Relaxed crystal structures

SmSCl (Pmmn), relaxed in vdW-DF-cx:
{"group": "Pmmn", "origin": 2, "cell": {"a": 4.119, "b": 5.396, "c": 7.409}, "sites": [["Sm", "2a", 0.25, 0.25, 0.1656], ["S", "2b", 0.25, 0.75, 0.0893], ["Cl", "2b", 0.25, 0.75, 0.5934]]}

NaSmS2 (R-3m), relaxed in vdW-DF-cx:
{"group": "R-3m", "cell": {"a": 4.036, "c": 19.879}, "sites": [["Na", "3a", 0, 0, 0], ["Sm", "3b", 0, 0, 0.5], ["S", "6c", 0, 0, 0.2441]]}

LiSmS2 (R-3m), relaxed in vdW-DF-cx:
{"group": "R-3m", "cell": {"a": 3.962, "c": 18.362}, "sites": [["Li", "3a", 0, 0, 0], ["Sm", "3b", 0, 0, 0.5], ["S", "6c", 0, 0, 0.2524]]}

LiSmS2 (P-3m1), relaxed in vdW-DF-cx:
{"group": "P-3m1", "cell": {"a": 3.894, "c": 6.486}, "sites": [["Sm", "1a", 0, 0, 0], ["Li", "1b", 0, 0, 0.5], ["S", "2d", "1/3", "2/3", 0.2533]]}

NaSmS2 (P-3m1), relaxed in vdW-DF-cx:
{"group": "P-3m1", "cell": {"a": 3.981, "c": 6.989}, "sites": [["Sm", "1a", 0, 0, 0], ["Na", "1b", 0, 0, 0.5], ["S", "2d", "1/3", "2/3", 0.2278]]}

LiSmS2 (R-3m), relaxed in vdW-DF-cx:
{"group": "R-3m", "cell": {"a": 3.927, "c": 37.766}, "sites": [["Sm", "3a", 0, 0, 0], ["Sm", "3b", 0, 0, 0.5], ["Li", "6c", 0, 0, 0.0865], ["S", "6c", 0, 0, 0.3764], ["S", "6c", 0, 0, 0.2088]]}

SmAgS2 (R-3m), relaxed in vdW-DF-cx:
{"group": "R-3m", "cell": {"a": 4.085, "c": 17.652}, "sites": [["Ag", "3a", 0, 0, 0], ["Sm", "3b", 0, 0, 0.5], ["S", "6c", 0, 0, 0.2509]]}

SmAgS2 (P-3m1), relaxed in vdW-DF-cx:
{"group": "P-3m1", "cell": {"a": 3.942, "c": 6.421}, "sites": [["Sm", "1a", 0, 0, 0], ["Ag", "1b", 0, 0, 0.5], ["S", "2d", "1/3", "2/3", 0.2512]]}

LiSmS2 (P63mc), relaxed in vdW-DF-cx:
{"group": "P6_3mc", "cell": {"a": 3.931, "c": 12.588}, "sites": [["Sm", "2b", "1/3", "2/3", 0], ["Li", "2b", "1/3", "2/3", 0.2632], ["S", "2a", 0, 0, 0.3719], ["S", "2b", "1/3", "2/3", 0.6273]]}

LiSmS2 (P63mc), relaxed in r2SCAN:
{"group": "P6_3mc", "cell": {"a": 3.972, "c": 12.751}, "sites": [["Sm", "2b", "1/3", "2/3", 0], ["Li", "2b", "1/3", "2/3", 0.2644], ["S", "2a", 0, 0, 0.3731], ["S", "2b", "1/3", "2/3", 0.6245]]}

TlSmS2 (R-3m), relaxed in vdW-DF-cx:
{"group": "R-3m", "cell": {"a": 4.061, "c": 22.188}, "sites": [["Tl", "3a", 0, 0, 0], ["Sm", "3b", 0, 0, 0.5], ["S", "6c", 0, 0, 0.2353]]}
